Relaxed surfaces of Fr2Si4O9 (P-1)

Miller indices refer to the conventional cell with roughly a = 5.0 Å, b = 9.2 Å, c = 12.8 Å, alpha = 67.4°, beta = 89.4°, gamma = 89.1°. A slab's termination, or an adsorbate's site, needn't be the most stable one. Unless it was free, the lattice is the bulk crystal's, which may come from another functional.

A (011) slab (8 Fr, 36 O and 16 Si atoms), relaxed in r2SCAN:
60
Lattice="5.025 0 0 -0.0088 12.8753 0 0 0 35.2813" pbc="T T F"
Fr 4.079 8.276 8.891
O 1.481 9.487 9.901
O 1.33 2.831 10.042
Fr 4.044 1.055 10.301
Si 1.675 3.378 11.461
O 3.147 4.113 11.546
Si 1.707 9.376 11.45
O 3.218 8.783 11.747
O 0.643 4.424 12.188
O 0.703 8.317 12.21
O 1.608 10.81 12.268
O 1.816 2.072 12.492
Si 4.158 4.79 12.608
O 3.975 6.396 12.575
Si 4.235 7.978 12.713
Si 1.391 11.23 13.82
Si 1.482 1.552 13.978
O 1.657 12.816 13.993
O 3.854 4.286 14.121
O 4.029 8.411 14.255
O 4.889 10.928 14.264
O 4.979 1.897 14.374
O 2.392 10.422 14.799
O 2.494 2.2 15.06
Si 3.958 2.973 15.107
Si 3.919 9.852 15.051
O 4.327 3.323 16.588
O 4.218 9.689 16.578
Fr 4.231 6.42 16.897
Fr 4.282 12.862 17.08
Fr 1.692 9.647 18.202
Fr 1.751 3.214 18.384
O 1.655 6.311 18.693
O 1.755 12.821 18.703
Si 2.024 6.661 20.174
O 3.488 7.434 20.221
Si 2.054 12.658 20.231
O 3.581 12.087 20.483
O 1.003 7.737 20.908
O 1.953 1.223 21.026
O 1.084 11.582 21.017
O 2.128 5.348 21.161
Si 4.5 8.083 21.304
O 4.316 9.693 21.288
Si 4.583 11.279 21.461
Si 1.747 1.657 22.569
O 2.007 3.239 22.707
Si 1.824 4.845 22.673
O 4.166 7.562 22.789
O 4.366 11.7 23.013
O 0.254 1.317 23.071
O 0.314 5.211 23.093
O 2.764 0.851 23.534
O 2.835 5.521 23.735
Si 4.275 0.258 23.831
Si 4.307 6.256 23.82
Fr 1.938 8.58 24.98
O 4.652 6.803 25.239
O 4.501 0.147 25.381
Fr 1.903 1.358 26.39

A (011) slab (8 Fr, 36 O and 16 Si atoms), relaxed in r2SCAN:
60
Lattice="5.025 0 0 -0.0088 12.8753 0 0 0 32.9323" pbc="T T F"
Fr 1.895 9.622 8.561
O 1.618 0.211 8.805
O 1.624 6.248 8.815
Fr 0.745 3.21 8.939
Si 1.99 6.563 10.29
Si 1.982 12.73 10.269
O 3.427 11.931 10.412
O 3.449 7.324 10.459
O 0.96 11.653 11.019
O 0.981 7.646 11.05
O 2.044 5.208 11.248
O 2.085 1.191 11.251
O 4.329 9.639 11.288
Si 4.478 11.254 11.43
Si 4.495 8.029 11.463
Si 1.763 1.606 12.779
Si 1.746 4.81 12.786
O 1.937 3.208 12.938
O 4.218 7.619 13.007
O 4.186 11.68 12.966
O 0.235 1.234 13.147
O 0.222 5.175 13.175
O 2.77 0.877 13.813
O 2.756 5.55 13.803
Si 4.259 0.162 13.898
Si 4.246 6.25 13.93
O 4.591 6.52 15.432
O 4.617 12.744 15.391
Fr 4.594 9.625 15.717
Fr 4.553 3.214 15.882
Fr 2.067 12.843 17.05
Fr 2.026 6.432 17.216
O 2.004 3.313 17.542
O 2.03 9.537 17.5
Si 2.37 3.02 19.034
Si 2.374 9.808 19.002
O 3.859 2.305 19.119
O 3.864 10.507 19.129
O 1.369 1.948 19.785
O 1.374 10.882 19.758
O 2.402 8.438 19.925
O 2.434 4.377 19.966
O 4.683 12.85 19.995
Si 4.874 11.248 20.147
Si 4.866 1.576 20.154
Si 2.142 4.803 21.502
Si 2.125 8.028 21.469
O 2.291 6.418 21.644
O 4.544 1.991 21.681
O 4.577 10.849 21.684
O 0.636 4.405 21.913
O 0.614 8.412 21.882
O 3.194 4.126 22.52
O 3.171 8.733 22.473
Si 4.631 9.495 22.642
Si 4.638 3.328 22.664
Fr 0.85 12.848 23.994
O 5.011 2.971 24.127
O 4.997 9.809 24.118
Fr 4.725 6.436 24.371
